Relaxed structures: P4/mmm NbRu(101) on I4/mmm Ba3In2O6(001)

4 cells of NbRu(101) on 3 of Ba3In2O6(001), with [010] along [1-10]; the film is strained by −2.4% and −2.5% in the plane and +2.9% along its normal. The learned potential PET-MAD placed the film on the substrate, for up to three pairs of terminations. DFT then relaxed up to 6 Å on each side of the interface, with the rest of the substrate held and the rest of the film rigid, and the same atoms of each slab alone.

The interface (27 Ba, 18 In, 24 Nb, 54 O and 24 Ru atoms), relaxed in r2SCAN+rVV10:
147
Lattice="4.1927 4.1927 0 -8.3855 4.1927 0 0 0 57.6" pbc="T T F"
O -2.101 2.101 6.56
O 2.092 2.101 6.56
O -2.101 6.294 6.56
Ba -4.191 4.19 6.881
Ba 0.002 4.19 6.881
Ba -4.191 8.383 6.881
In -2.096 2.098 8.619
In 2.096 2.098 8.619
In -2.096 6.29 8.619
O -0.001 2.096 9.017
O -6.29 4.193 9.02
O -2.097 4.193 9.02
O 2.096 4.193 9.02
O -4.194 6.288 9.017
O -0.001 6.288 9.017
Ba -4.194 4.191 10.828
Ba -0.001 4.191 10.828
Ba 4.192 4.191 10.828
O -4.193 2.096 12.641
O 0 2.096 12.641
O -6.289 4.193 12.641
O -2.096 4.193 12.641
O 2.096 4.193 12.641
O -4.193 6.289 12.641
In -2.096 2.096 13.036
In 2.096 2.096 13.036
In -2.096 6.289 13.036
Ba 0 0 14.78
Ba -4.193 4.193 14.78
Ba 0 4.193 14.78
O -2.096 2.096 15.118
O 2.096 2.096 15.118
O -2.096 6.289 15.118
O 0 0 17.326
O -4.193 4.193 17.326
O 0 4.193 17.326
Ba -2.096 2.096 17.663
Ba 2.096 2.096 17.663
Ba -2.096 6.289 17.663
In 0 0 19.408
In -4.193 4.193 19.408
In 0 4.193 19.408
O -4.193 2.096 19.802
O 0 2.096 19.802
O -6.289 4.193 19.802
O -2.096 4.193 19.802
O 2.096 4.193 19.802
O -4.193 6.289 19.802
Ba -2.096 2.096 21.608
Ba 2.096 2.096 21.608
Ba -2.096 6.289 21.608
O -4.193 2.096 23.414
O 0 2.096 23.414
O -6.289 4.193 23.414
O -2.096 4.193 23.414
O 2.096 4.193 23.414
O -4.193 6.289 23.414
In 0 0 23.808
In -4.193 4.193 23.808
In 0 4.193 23.808
Ba -2.096 2.096 25.552
Ba 2.096 2.096 25.552
Ba -2.096 6.289 25.552
O 0 0 25.89
O -4.193 4.193 25.89
O 0 4.193 25.89
O -2.096 2.096 28.098
O 2.096 2.096 28.098
O -2.096 6.289 28.098
Ba 0 0 28.436
Ba -4.193 4.193 28.436
Ba 0 4.193 28.436
In -2.096 2.096 30.18
In 2.096 2.096 30.18
In -2.096 6.289 30.18
O -4.193 2.096 30.574
O 0 2.096 30.574
O -6.289 4.193 30.574
O -2.096 4.193 30.574
O 2.096 4.193 30.574
O -4.193 6.289 30.574
Ba -0.02 0.017 32.256
Ba -4.176 4.174 32.256
Ba 0.007 4.2 32.316
In -6.233 6.224 33.814
In -2.161 6.348 33.814
O -4.165 2.091 34.431
O 2.088 4.223 34.43
O 0.007 2.126 34.456
O -2.068 4.201 34.45
In -2.078 2.117 34.585
O -6.304 4.181 34.688
O -4.207 6.276 34.683
Ba -4.201 4.178 36.125
Ba 0.021 4.214 36.091
Ba 4.174 4.184 36.127
O -1.987 2.219 36.86
O -6.668 5.009 38.149
O -3.401 5.938 38.147
Nb -1.944 2.272 38.746
Nb -5.053 5.495 39.272
Nb -2.916 7.548 39.287
Ru 0.592 1.906 39.575
Ru -4.469 2.8 39.619
Ru 2.774 3.937 39.616
Nb 0.189 4.413 39.556
Ru -2.314 4.807 39.573
Nb -0.354 0.753 41.692
Nb 1.783 2.812 41.703
Ru -0.877 3.346 41.732
Nb -3.473 3.868 41.699
Ru -6.11 4.427 41.668
Nb -1.411 6.001 41.708
Ru -3.994 6.503 41.672
Ru 1.237 5.461 41.778
Ru 0.728 1.764 43.89
Ru -4.514 2.82 43.904
Ru 2.826 3.86 43.895
Ru -2.416 4.915 43.896
Nb -1.883 2.276 44.133
Nb 0.21 4.373 44.089
Nb -5.027 5.419 44.106
Nb -2.938 7.522 44.104
Nb 0.054 0.334 46.352
Nb 2.15 2.43 46.352
Ru -0.47 2.954 46.352
Nb -3.091 3.478 46.352
Ru -5.711 4.002 46.352
Ru 1.626 5.05 46.352
Nb -0.995 5.575 46.352
Ru -3.615 6.099 46.352
Nb -1.179 1.584 48.636
Nb 0.917 3.68 48.636
Nb -4.323 4.728 48.636
Nb -2.227 6.825 48.636
Ru -3.774 2.08 48.857
Ru -1.678 4.176 48.857
Ru -6.919 5.224 48.857
Ru -4.822 7.321 48.857
Ru -0.116 2.612 50.817
Ru -5.357 3.66 50.817
Ru 1.981 4.708 50.817
Ru -3.26 5.756 50.817
Nb -2.743 3.152 51.062
Nb -7.984 4.2 51.062
Nb -0.646 5.249 51.062
Nb -5.887 6.297 51.062

The strained slab of P4/mmm NbRu(101) alone (24 Nb and 24 Ru atoms), relaxed in r2SCAN+rVV10:
48
Lattice="4.1927 4.1927 0 -8.3855 4.1927 0 0 0 25.6" pbc="T T F"
Nb -1.869 2.285 6.948
Nb 0.228 4.381 6.948
Nb -5.013 5.43 6.948
Nb -2.917 7.526 6.948
Ru 0.757 1.755 7.211
Ru -4.484 2.803 7.211
Ru 2.853 3.851 7.211
Ru -2.388 4.9 7.211
Nb -0.304 0.717 9.322
Nb 1.792 2.813 9.322
Ru -0.828 3.337 9.299
Nb -3.448 3.862 9.322
Ru -6.069 4.385 9.299
Ru 1.268 5.433 9.299
Nb -1.352 5.958 9.322
Ru -3.973 6.482 9.299
Ru 0.777 1.738 11.498
Ru -4.464 2.786 11.498
Ru 2.873 3.834 11.498
Ru -2.368 4.882 11.498
Nb -1.839 2.254 11.735
Nb 0.258 4.351 11.735
Nb -4.983 5.399 11.735
Nb -2.887 7.495 11.735
Nb 0.111 0.296 13.957
Nb 2.207 2.393 13.957
Ru -0.413 2.917 13.957
Nb -3.034 3.441 13.957
Ru -5.654 3.965 13.957
Ru 1.683 5.013 13.957
Nb -0.937 5.537 13.957
Ru -3.558 6.061 13.957
Nb -1.122 1.547 16.241
Nb 0.975 3.643 16.241
Nb -4.266 4.691 16.241
Nb -2.17 6.787 16.241
Ru -3.717 2.043 16.462
Ru -1.621 4.139 16.462
Ru -6.862 5.187 16.462
Ru -4.765 7.283 16.462
Ru -0.058 2.575 18.422
Ru -5.299 3.623 18.422
Ru 2.038 4.671 18.422
Ru -3.203 5.719 18.422
Nb -2.685 3.115 18.667
Nb -7.926 4.163 18.667
Nb -0.589 5.212 18.667
Nb -5.83 6.26 18.667
